Relaxed point defects in UVTlO6 (P21/c)

Each is one defect in a periodic cell, named by the atoms that it adds and removes. Nearby atoms may have rearranged, and its site needn't be the most stable one. Unless it was free, the lattice is the bulk crystal's, which may come from another functional.

Si in place of one V atom (O48SiTl8U8V7, charge -1), loosely relaxed in r2SCAN:
72
Lattice="6.9023 -8.367 0.0561 -6.9023 -8.367 -0.0561 -4.2371 0 -10.2025" pbc="T T T"
O -4.56 -1.279 -10.157
O -4.538 -9.677 -10.132
Si -3.682 -13.753 -9.702
O -2.091 -13.56 -9.56
V -3.547 -5.415 -9.631
O -1.932 -5.266 -9.532
O -4.305 -12.12 -9.168
O -4.198 -3.652 -9.113
Tl -1.516 -11.08 -8.899
O -6.488 -7.747 -8.93
O 0.346 -7.728 -8.872
Tl -8.339 -10.72 -8.642
U -4.807 -8.179 -8.363
U 2.038 -8.141 -8.35
O -4.302 -14.275 -8.151
O -4.177 -5.922 -7.985
O -3.172 -0.201 -7.857
O -3.137 -8.589 -7.777
O -6.636 -4.421 -7.578
O 0.186 -4.391 -7.396
O -5.596 -10.122 -7.338
O 1.279 -10.119 -7.269
Tl -1.591 -14.726 -6.997
U -4.993 -12.404 -6.97
U -4.979 -3.979 -6.949
Tl -1.474 -6.623 -6.564
O -3.28 -12.039 -6.478
O -3.314 -3.533 -6.363
O -5.574 -7.863 -6.215
O 1.343 -7.853 -6.147
O -7.826 -9.542 -5.766
V -6.203 -9.615 -5.681
O -0.947 -9.391 -5.676
V 0.667 -9.598 -5.631
O -5.283 -5.472 -5.19
O -5.772 -11.249 -5.063
O 1.679 -5.49 -5.121
O 0.983 -11.266 -5.03
V -4.952 -7.13 -4.588
O -3.336 -7.323 -4.536
V 1.997 -7.159 -4.514
O 3.608 -7.349 -4.442
O -5.63 -8.858 -4.042
O 1.322 -8.903 -3.993
O -0.961 -13.175 -3.774
O -0.875 -4.754 -3.833
Tl -2.79 -10.09 -3.578
Tl -2.722 -1.82 -3.639
U 0.714 -12.74 -3.228
U 0.794 -4.365 -3.247
O -5.541 -6.599 -2.93
O 1.386 -6.638 -2.867
O -4.425 -12.337 -2.725
O 2.385 -12.288 -2.665
O -1.136 -16.492 -2.376
O -1.1 -8.154 -2.392
O -0.097 -10.823 -2.194
O -0.012 -2.428 -2.2
U 0.578 -8.566 -1.826
U -6.346 -8.486 -1.842
Tl 4.138 -5.989 -1.42
O 2.253 -9.015 -1.286
O -4.652 -8.893 -1.302
Tl -3.098 -5.968 -1.09
O 0.1 -4.685 -1.065
O -0.027 -13.105 -1.034
O -2.319 -11.455 -0.601
O -2.217 -3.176 -0.633
V -0.604 -2.955 -0.559
V -0.696 -11.321 -0.539
O 0.246 -15.362 -0.075
O 0.335 -7.076 -0.035

Si in place of one V atom (O48SiTl8U8V7, charge +1), loosely relaxed in r2SCAN:
72
Lattice="6.9023 -8.367 0.0561 -6.9023 -8.367 -0.0561 -4.2371 0 -10.2025" pbc="T T T"
O -4.612 -9.653 -10.106
O -4.358 -1.301 -10.032
Si -3.825 -13.715 -9.709
O -2.176 -13.54 -9.569
V -3.639 -5.436 -9.607
O -2.029 -5.263 -9.491
O -4.349 -12.094 -9.165
O -4.38 -3.744 -9.05
Tl -1.47 -10.744 -8.862
O 0.476 -7.933 -8.804
O -6.589 -7.718 -8.831
Tl -8.365 -10.872 -8.631
U -4.811 -8.218 -8.33
U 2.208 -8.128 -8.29
O -4.422 -14.252 -8.179
Tl -8.247 -6.441 -8.181
O -9.714 -8.109 -7.881
O -4.256 -5.997 -7.941
O -3.106 -8.639 -7.833
O -6.84 -4.788 -7.495
O 1.412 -10.173 -7.266
O -5.594 -10.109 -7.326
O 0.14 -4.354 -7.347
U -5.027 -12.393 -6.929
U -5.123 -4.122 -6.919
O -3.304 -12.056 -6.486
Tl -1.445 -6.618 -6.549
O -3.451 -3.662 -6.38
O -5.458 -7.877 -6.191
O 1.501 -7.895 -6.163
O -0.87 -9.361 -5.83
V 0.726 -9.618 -5.667
O -7.793 -9.473 -5.725
V -6.182 -9.596 -5.645
O -5.289 -5.487 -5.153
O 0.909 -11.314 -5.061
O 1.619 -5.507 -5.096
O -5.794 -11.241 -5.038
V 1.995 -7.16 -4.471
V -4.915 -7.14 -4.524
O -3.295 -7.265 -4.417
O 3.594 -7.309 -4.294
O -5.584 -8.851 -4.007
O 1.285 -8.906 -3.996
O -0.995 -13.177 -3.723
O -0.924 -4.74 -3.744
Tl -2.773 -10.201 -3.573
Tl -2.721 -1.753 -3.54
U 0.681 -12.731 -3.214
U 0.778 -4.365 -3.217
O -5.522 -6.584 -2.891
O 1.342 -6.641 -2.833
O -4.429 -12.362 -2.728
O 2.358 -12.266 -2.672
O -1.135 -8.119 -2.38
O -1.085 -16.537 -2.295
O -0.14 -10.808 -2.174
O 0.062 -2.414 -2.129
U 0.54 -8.559 -1.823
U -6.278 -8.49 -1.803
Tl -2.822 -5.887 -1.765
Tl 4.108 -6.062 -1.525
O 2.201 -9.023 -1.254
O -4.57 -8.824 -1.283
O -0.068 -13.1 -1.03
O 0.04 -4.681 -1.033
O -2.205 -2.978 -0.656
O -2.37 -11.435 -0.604
V -0.752 -11.294 -0.53
V -0.586 -2.921 -0.511
O 0.24 -15.359 -0.027
O 0.249 -7.098 0.003

Si in place of one V atom (O48SiTl8U8V7, charge +3), loosely relaxed in r2SCAN:
72
Lattice="6.9023 -8.367 0.0561 -6.9023 -8.367 -0.0561 -4.2371 0 -10.2025" pbc="T T T"
O -4.696 -9.592 -10.162
O -3.937 -7.111 -10.162
O -4.282 -1.307 -9.995
Si -3.823 -13.691 -9.708
O -2.185 -13.473 -9.548
V -3.571 -5.446 -9.539
O -1.959 -5.34 -9.382
O -4.433 -12.094 -9.205
O -4.251 -3.743 -8.997
O -6.595 -7.692 -8.869
Tl -1.428 -10.758 -8.834
O 0.528 -7.955 -8.756
Tl -8.345 -10.845 -8.587
U -4.854 -8.236 -8.333
U 2.268 -8.114 -8.256
Tl -8.192 -6.383 -8.257
O -4.39 -14.233 -8.159
O -9.664 -8.064 -7.888
O -4.251 -6.023 -7.915
O -3.184 -8.704 -7.785
O -6.786 -4.712 -7.51
O -5.676 -10.125 -7.317
O 0.134 -4.408 -7.322
O 1.508 -10.187 -7.197
U -5.041 -12.404 -6.928
U -5.075 -4.109 -6.904
Tl -1.38 -6.697 -6.782
O -3.335 -12.007 -6.486
O -3.395 -3.761 -6.317
O -5.635 -7.87 -6.204
O 1.512 -7.902 -6.116
O -0.834 -9.51 -5.878
V -6.296 -9.654 -5.651
O -7.91 -9.603 -5.726
V 0.763 -9.632 -5.628
O -5.407 -5.489 -5.142
O -5.846 -11.267 -5.012
O 1.596 -5.484 -5.031
O 1.1 -11.275 -4.927
V -5.132 -7.178 -4.582
O -3.463 -7.237 -4.353
V 1.947 -7.144 -4.442
O 3.533 -7.35 -4.229
O -5.725 -8.869 -4.027
O 1.09 -8.798 -3.929
O -0.91 -12.911 -3.708
Tl -2.704 -10.397 -3.736
O -0.984 -4.779 -3.615
Tl -2.746 -1.68 -3.533
U 0.807 -12.738 -3.175
U 0.818 -4.333 -3.164
O -5.857 -6.607 -3.016
O -4.366 -12.342 -2.759
O 1.3 -6.58 -2.761
Tl -2.626 -5.977 -2.713
O -4.188 -4.482 -2.685
O -1.321 -7.645 -2.263
O 0.017 -10.753 -2.184
O 5.713 -8.303 -2.116
O 0.127 -2.447 -2.096
U -6.333 -8.491 -1.775
U 0.422 -8.402 -1.796
O -4.569 -8.62 -1.382
Tl 4.114 -6.1 -1.403
O 2.074 -8.935 -1.269
O 0.035 -13.068 -1.076
O 0.163 -4.69 -0.987
O -2.319 -11.44 -0.784
V -0.72 -11.266 -0.59
O -2.116 -3.026 -0.583
V -0.505 -2.941 -0.451
O 0.213 -15.323 -0.03

Si in place of one V atom (O48SiTl8U8V7, atomic moments summing to 0.8 μB), loosely relaxed in r2SCAN:
72
Lattice="6.9023 -8.367 0.0561 -6.9023 -8.367 -0.0561 -4.2371 0 -10.2025" pbc="T T T"
O -4.571 -9.664 -10.107
O -4.488 -1.292 -10.114
Si -3.761 -13.763 -9.684
V -3.591 -5.418 -9.613
O -2.107 -13.645 -9.485
O -1.976 -5.273 -9.518
O -4.281 -12.118 -9.152
O -4.26 -3.685 -9.085
O 0.338 -7.858 -8.855
O -6.543 -7.679 -8.86
Tl -1.481 -10.828 -8.766
Tl -8.36 -10.796 -8.641
U -4.82 -8.181 -8.344
U 2.053 -8.165 -8.332
O -4.389 -14.277 -8.161
O -4.203 -5.947 -7.959
O -10 -8.438 -7.902
O -3.134 -8.61 -7.814
Tl -8.342 -6.405 -7.809
O -6.698 -4.5 -7.529
O 0.155 -4.363 -7.376
O -5.598 -10.109 -7.334
O 1.313 -10.148 -7.262
U -5.014 -12.395 -6.946
U -5.013 -4.018 -6.924
Tl -1.467 -6.615 -6.581
O -3.295 -12.046 -6.48
O -3.337 -3.573 -6.376
O -5.518 -7.859 -6.202
O 1.353 -7.874 -6.149
O -7.815 -9.496 -5.763
V -6.199 -9.597 -5.669
O -0.942 -9.429 -5.732
V 0.671 -9.611 -5.63
O -5.27 -5.475 -5.165
O -5.801 -11.242 -5.055
O 1.622 -5.494 -5.112
O 0.989 -11.279 -5.02
V -4.928 -7.133 -4.554
O -3.311 -7.295 -4.469
V 1.971 -7.16 -4.502
O 3.575 -7.341 -4.398
O -5.613 -8.851 -4.027
O 1.274 -8.896 -3.983
O -0.922 -4.756 -3.774
O -0.949 -13.157 -3.705
Tl -2.718 -1.769 -3.615
Tl -2.781 -10.172 -3.544
U 0.742 -12.733 -3.214
U 0.77 -4.365 -3.235
O -5.513 -6.594 -2.9
O 1.362 -6.632 -2.848
O -4.441 -12.345 -2.732
O 2.434 -12.301 -2.68
O -1.124 -8.126 -2.355
O -1.113 -16.514 -2.343
O -0.069 -10.814 -2.169
O 0.009 -2.426 -2.174
U -6.318 -8.489 -1.824
U 0.563 -8.547 -1.812
Tl 4.106 -6.038 -1.514
Tl -2.903 -5.922 -1.541
O 2.234 -8.992 -1.263
O -4.615 -8.867 -1.298
O 0.054 -4.69 -1.051
O 0.066 -13.096 -1.016
O -2.286 -11.491 -0.611
O -2.227 -3.096 -0.64
V -0.67 -11.313 -0.523
V -0.609 -2.946 -0.543
O 0.231 -15.369 -0.052
O 0.276 -7.079 -0.011

Si in place of one V atom (O48SiTl8U8V7, charge +2, atomic moments summing to 0.9 μB), loosely relaxed in r2SCAN:
72
Lattice="6.9023 -8.367 0.0561 -6.9023 -8.367 -0.0561 -4.2371 0 -10.2025" pbc="T T T"
O -4.695 -9.658 -10.116
O -4.305 -1.287 -10.023
Si -3.861 -13.713 -9.725
O -2.214 -13.492 -9.599
V -3.619 -5.459 -9.607
O -2.011 -5.357 -9.489
O -4.368 -12.086 -9.188
O -4.324 -3.746 -9.048
Tl -1.452 -10.705 -8.879
O 0.509 -7.992 -8.779
O -6.615 -7.722 -8.8
Tl -8.368 -10.863 -8.566
U -4.833 -8.222 -8.326
U 2.238 -8.143 -8.264
Tl -8.242 -6.396 -8.255
O -4.482 -14.251 -8.216
O -3.121 -8.654 -7.864
O -4.246 -6.008 -7.934
O -9.701 -8.07 -7.844
O -6.811 -4.759 -7.532
O -5.579 -10.116 -7.298
O 0.137 -4.327 -7.294
O 1.456 -10.183 -7.232
U -5.014 -12.394 -6.934
U -5.107 -4.126 -6.926
Tl -1.455 -6.612 -6.646
O -3.274 -12.118 -6.527
O -3.448 -3.691 -6.34
O -5.464 -7.884 -6.169
O 1.545 -7.903 -6.124
O -0.858 -9.359 -5.862
O -7.771 -9.566 -5.682
V 0.727 -9.631 -5.654
V -6.157 -9.612 -5.613
O -5.343 -5.475 -5.129
O 1.609 -5.518 -5.077
O 0.875 -11.326 -5.036
O -5.673 -11.232 -4.99
V -4.943 -7.125 -4.519
O -3.325 -7.238 -4.406
V 1.938 -7.164 -4.438
O 3.553 -7.237 -4.094
O 1.252 -8.911 -3.978
O -5.628 -8.815 -3.971
O -1.045 -13.242 -3.71
O -0.887 -4.596 -3.725
Tl -2.81 -10.12 -3.591
Tl -2.694 -1.82 -3.495
U 0.67 -12.724 -3.214
U 0.836 -4.356 -3.195
O 1.185 -6.646 -2.867
O -5.552 -6.547 -2.868
O -4.292 -12.594 -2.709
O 2.335 -12.24 -2.658
O -1.208 -8.17 -2.374
O -1.127 -16.378 -2.225
Tl -2.544 -14.376 -2.228
O -0.179 -10.852 -2.171
O 0.159 -2.387 -2.115
U 0.473 -8.58 -1.806
U -6.276 -8.442 -1.772
Tl -2.784 -5.869 -1.796
O -4.555 -8.793 -1.31
O 2.136 -9.023 -1.244
O -0.194 -13.166 -1.041
O 0.102 -4.669 -1.043
O -2.133 -2.963 -0.677
O -2.437 -11.446 -0.604
V -0.823 -11.306 -0.525
V -0.518 -2.914 -0.505
O 0.318 -15.381 -0.015
O 0.186 -7.102 -0.006
